Relaxed structures: Pm-3m MgAu(110) on Fm-3m MnO(100)

4 cells of MgAu(110) on 3 of MnO(100), with [001] along [011]; the film is strained by +0.4% and −3.5% in the plane and +1.9% along its normal. The learned potential PET-MAD placed the film on the substrate, for up to three pairs of terminations. DFT then relaxed up to 6 Å on each side of the interface, with the rest of the substrate held and the rest of the film rigid, and the same atoms of each slab alone.

The interface (20 Au, 20 Mg, 54 Mn and 54 O atoms), relaxed in r2SCAN+rVV10:
148
Lattice="3.1412 0 0 0 18.4739 0 0 0 43.2" pbc="T T F"
O 1.571 1.037 6.769
Mn 0 2.577 6.769
O 1.571 4.116 6.769
Mn 0 5.656 6.769
O 1.571 7.195 6.769
Mn 0 8.735 6.769
O 1.571 10.274 6.769
Mn 0 11.814 6.769
O 1.571 13.353 6.769
Mn 0 14.893 6.769
O 1.571 16.432 6.769
Mn 0 17.971 6.769
Mn 1.571 1.1 8.967
O 0 2.639 8.967
Mn 1.571 4.179 8.967
O 0 5.718 8.967
Mn 1.571 7.258 8.967
O 0 8.797 8.967
Mn 1.571 10.337 8.967
O 0 11.876 8.967
Mn 1.571 13.416 8.967
O 0 14.955 8.967
Mn 1.571 16.495 8.967
O 0 18.034 8.967
O 1.571 1.163 11.166
Mn 0 2.702 11.166
O 1.571 4.242 11.166
Mn 0 5.781 11.166
O 1.571 7.321 11.166
Mn 0 8.86 11.166
O 1.571 10.4 11.166
Mn 0 11.939 11.166
O 1.571 13.479 11.166
Mn 0 15.018 11.166
O 1.571 16.558 11.166
Mn 0 18.097 11.166
Mn 1.571 1.226 13.364
O 0 2.765 13.364
Mn 1.571 4.304 13.364
O 0 5.844 13.364
Mn 1.571 7.383 13.364
O 0 8.923 13.364
Mn 1.571 10.462 13.364
O 0 12.002 13.364
Mn 1.571 13.541 13.364
O 0 15.081 13.364
Mn 1.571 16.62 13.364
O 0 18.16 13.364
O 1.571 1.288 15.563
Mn 0 2.828 15.563
O 1.571 4.367 15.563
Mn 0 5.907 15.563
O 1.571 7.446 15.563
Mn 0 8.986 15.563
O 1.571 10.525 15.563
Mn 0 12.065 15.563
O 1.571 13.604 15.563
Mn 0 15.144 15.563
O 1.571 16.683 15.563
Mn 0 18.223 15.563
Mn 1.571 1.351 17.761
O 0 2.891 17.761
Mn 1.571 4.43 17.761
O 0 5.97 17.761
Mn 1.571 7.509 17.761
O 0 9.049 17.761
Mn 1.571 10.588 17.761
O 0 12.128 17.761
Mn 1.571 13.667 17.761
O 0 15.207 17.761
Mn 1.571 16.746 17.761
O 0 18.285 17.761
O 1.571 1.41 19.973
Mn 0 2.932 19.978
O 1.571 4.477 19.957
Mn 0 6.03 19.951
O 1.571 7.588 19.96
Mn 0 9.13 19.973
O 1.571 10.647 19.972
Mn 0 12.169 19.978
O 1.571 13.714 19.957
Mn 0 15.268 19.951
O 1.571 16.826 19.961
Mn 0 18.367 19.974
Mn 1.571 4.551 22.126
O 0 6.095 22.099
Mn 1.571 7.644 22.123
Mn 1.571 13.788 22.125
O 0 15.332 22.099
Mn 1.571 16.88 22.124
Mn 1.571 1.478 22.247
O 0 2.981 22.202
O 0 9.207 22.211
Mn 1.571 10.715 22.247
O 0 12.217 22.201
O 0 18.443 22.212
O 1.571 4.663 24.214
O 1.571 7.635 24.212
O 1.571 13.899 24.212
O 1.571 16.871 24.213
Mn 0 6.169 24.287
Mn 0 15.405 24.287
Mn 0.001 3.206 24.425
Mn 0 9.135 24.42
Mn 0.001 12.443 24.425
Mn 0 18.371 24.42
O 1.571 1.528 24.533
O 1.571 10.765 24.533
Mg 1.571 1.534 26.613
Mg 1.571 10.771 26.613
Mg 1.571 6.148 27.018
Mg 1.571 15.388 27.018
Au 0.001 3.829 27.139
Au 0.001 8.469 27.133
Au 0.001 13.069 27.138
Au 0.001 17.709 27.134
Au 0.001 1.531 29.189
Au 0.001 10.768 29.183
Au 0.001 6.149 29.339
Au 0.001 15.385 29.339
Mg 1.571 3.824 29.411
Mg 1.571 8.475 29.408
Mg 1.571 13.06 29.41
Mg 1.571 17.711 29.409
Mg 1.571 1.53 31.693
Au 0.001 3.839 31.693
Mg 1.571 6.148 31.693
Au 0.001 8.457 31.693
Mg 1.571 10.767 31.693
Au 0.001 13.076 31.693
Mg 1.571 15.385 31.693
Au 0.001 17.694 31.693
Au 3.139 1.53 34.029
Mg 1.569 3.84 34.028
Au 3.139 6.149 34.029
Mg 1.569 8.458 34.028
Au 3.139 10.767 34.029
Mg 1.569 13.077 34.028
Au 3.139 15.386 34.029
Mg 1.569 17.695 34.028
Au 0 3.838 36.276
Au 0 8.457 36.276
Au 0 13.075 36.276
Au 0 17.694 36.276
Mg 1.571 1.531 36.425
Mg 1.571 6.149 36.425
Mg 1.571 10.768 36.425
Mg 1.571 15.386 36.425

The strained slab of Pm-3m MgAu(110) alone (20 Au and 20 Mg atoms), relaxed in r2SCAN+rVV10:
40
Lattice="3.1412 0 0 0 18.4739 0 0 0 23.04" pbc="T T F"
Mg 1.573 1.523 6.769
Mg 1.573 6.141 6.769
Mg 1.573 10.76 6.77
Mg 1.573 15.379 6.77
Au 0.002 3.832 6.91
Au 0.002 8.45 6.91
Au 0.002 13.069 6.909
Au 0.002 17.687 6.91
Au 0.002 1.521 9.174
Mg 1.573 3.83 9.191
Au 0.002 6.14 9.174
Mg 1.573 8.449 9.19
Au 0.002 10.758 9.175
Mg 1.573 13.067 9.19
Au 0.002 15.377 9.174
Mg 1.573 17.686 9.191
Mg 1.573 1.517 11.524
Au 0.003 3.826 11.524
Mg 1.573 6.136 11.524
Au 0.003 8.445 11.524
Mg 1.573 10.754 11.524
Au 0.003 13.063 11.524
Mg 1.573 15.373 11.524
Au 0.003 17.682 11.524
Au 0 1.518 13.861
Mg 1.571 3.827 13.859
Au 0 6.136 13.861
Mg 1.571 8.446 13.859
Au 0 10.755 13.861
Mg 1.571 13.064 13.859
Au 0 15.373 13.861
Mg 1.571 17.683 13.859
Au 0.002 3.826 16.108
Au 0.002 8.444 16.108
Au 0.002 13.063 16.108
Au 0.002 17.681 16.108
Mg 1.573 1.519 16.256
Mg 1.573 6.137 16.256
Mg 1.573 10.755 16.256
Mg 1.573 15.374 16.256
